Relaxed structures from a DFT study of interstitial O in amorphous InGaZnO4 of low density (5.53 g/cm³)

They can include metastable forms and reference structures, such as a clean host or a free molecule. Learned potentials proposed many of the starting structures, and made any amorphous part.

A periodic cell (Ga24In24O97Zn24, charge -2), relaxed in HSE06:
169
Lattice="13.1285 0 0 0 13.1285 0 0 0 13.1285" pbc="T T T"
O 1.697 11.76 0.044
O 7.736 0.092 0.112
Ga 11.563 0.315 0.052
Zn 6.21 3.549 0.104
O 2.781 2.313 0.16
O 1.374 7.561 0.272
Zn 0 10.679 0.306
O 11.224 11.569 0.336
Zn 1.493 0.685 0.391
In 5.732 9.906 0.498
Zn 9.795 10.11 0.716
Ga 6.09 0.356 0.792
O 0.468 4.144 0.783
In 10.018 6.597 0.77
O 6.113 7.958 0.817
O 3.593 9.627 0.86
O 2.851 5.304 1.038
O 5.238 11.86 1.008
O 12.892 1.013 1.133
Zn 9.424 2.883 1.149
O 10.712 8.556 1.103
O 7.896 10.543 1.096
O 10.622 4.525 1.226
O 5.86 5.17 1.156
Ga 2.163 8.673 1.504
In 3.268 11.566 1.568
Zn 1.085 6.086 1.692
Zn 3.977 1.894 1.859
Zn 13.023 2.664 1.982
O 0.6 9.74 1.978
O 2.683 0.369 2.051
Ga 4.301 5.103 2.163
Zn 12.161 8.437 2.265
O 5.761 1.124 2.423
O 8.795 6.578 2.395
In 6.737 6.884 2.539
O 12.838 6.686 2.826
O 9.456 2.784 3.025
O 3.974 3.486 2.951
O 2.383 7.625 2.973
In 7.691 10.674 3.178
Zn 10.812 4.171 3.334
O 4.792 6.414 3.348
O 12.655 3.56 3.534
O 7.065 8.756 3.545
O 3.035 10.864 3.531
Zn 1.774 0.195 3.751
Zn 1.165 10.268 3.923
O 5.879 11.516 3.866
Ga 6.017 0.262 4.008
O 11.121 8.135 4.187
O 7.805 0.315 4.349
O 1.798 1.987 4.313
Ga 3.609 7.492 4.286
O 9.382 10.886 4.255
In 9.378 6.856 4.359
Ga 8.875 1.853 4.451
O 7.312 6.187 4.563
Ga 12.769 7.285 4.56
Ga 4.418 10.702 4.723
O 0.795 12.03 4.674
In 3.703 2.937 4.926
O 10.479 5.226 4.915
O 4.635 0.952 4.999
Ga 0.476 3.061 4.997
O 0.733 8.717 4.984
O 4.585 8.875 5.062
O 10.266 0.957 5.257
Zn 10.251 9.531 5.29
Zn 9.229 12.435 5.445
Ga 7.095 4.655 5.49
In 6.684 8.465 5.549
O 7.938 2.991 5.559
O 5.287 4.255 5.699
O 1.931 3.955 5.901
O 13.082 6.102 5.946
O 3.099 6.684 5.935
O 8.784 8.132 5.975
O 4.335 11.581 6.34
O 12.455 3.013 6.402
Ga 1.654 5.661 6.48
Ga 0.954 12.359 6.496
O 6.854 10.303 6.649
Ga 4.075 0.402 6.715
Zn 0.38 9.369 6.719
O 11.544 9.703 6.719
In 11.408 4.901 6.774
O 2.224 0.488 6.887
In 11.072 1.477 7.098
O 3.915 2.415 7.085
O 12.443 12.922 7.077
O 7.769 4.969 7.174
O 9.471 11.534 7.17
O 1.486 10.802 7.317
O 6.256 7.527 7.362
Zn 2.01 2.343 7.499
Ga 8.288 2.969 7.501
Ga 5.178 3.73 7.464
In 4.329 6.986 7.65
Zn 11.346 11.505 7.605
O 10.101 3.513 7.721
Ga 5.706 11.401 7.687
O 8.905 1.192 7.77
O 10.553 6.679 7.806
In 8.317 6.859 7.752
Ga 8.279 10.35 7.851
O 5.229 0.067 8.136
O 6.564 2.891 8.255
O 1.659 5.763 8.336
O 4.512 5.101 8.511
In 11.1 8.652 8.458
Zn 2.898 10.304 8.534
O 0.167 8.591 8.578
O 3.055 8.255 8.671
O 8.938 8.868 8.756
O 12.052 4.886 8.98
O 7.255 11.402 8.989
Zn 8.309 -0.001 9.1
O 1.236 2.629 9.128
Ga 1.47 7.434 9.098
O 4.748 10.573 9.101
O 11.577 1.385 9.162
Zn 5.768 1.595 9.389
O 11.569 10.625 9.37
Ga 10.694 6.013 9.655
O 8.772 6.183 9.728
In 10.777 3.143 9.752
In 0.781 4.473 9.87
Zn 0.263 10.144 9.926
Zn 5.79 9.381 10.105
O 1.945 10.927 10.182
In 0.13 1.315 10.347
O 8.783 2.832 10.276
O 4.351 2.575 10.415
O 11.066 7.687 10.44
Zn 5.528 12.155 10.419
O 6.879 0.507 10.528
In 4.349 4.667 10.538
O 0.859 6.939 10.771
O 6.727 7.976 10.78
In 8.801 8.071 10.895
O 9.324 12.612 10.905
O 10.475 4.782 11.138
O 12.687 3.21 11.21
In 10.984 11.316 11.215
In 8.342 4.653 11.269
O 1.833 0.788 11.434
O 2.296 4.62 11.384
O 4.206 6.591 11.404
Ga 2.359 12.113 11.443
O 6.239 4.732 11.512
O 4.079 12.805 11.526
O 12.346 12.937 11.547
O 6.143 10.626 11.68
In 8.521 1.406 11.771
Ga 3.781 1.528 11.798
Ga 12.571 7.77 11.756
O 12.711 9.62 11.797
O 9.37 9.927 11.801
Zn 2.469 6.748 12.078
In 7.958 11.507 12.073
O 8.478 6.561 12.442
In 6.097 6.682 12.352
In 11.876 4.4 12.701
O 8.072 3.207 12.938
O 11.917 6.493 12.863
O 10.319 1.617 13
O 5.258 1.812 13.072
Ga 2.106 3.979 13.105
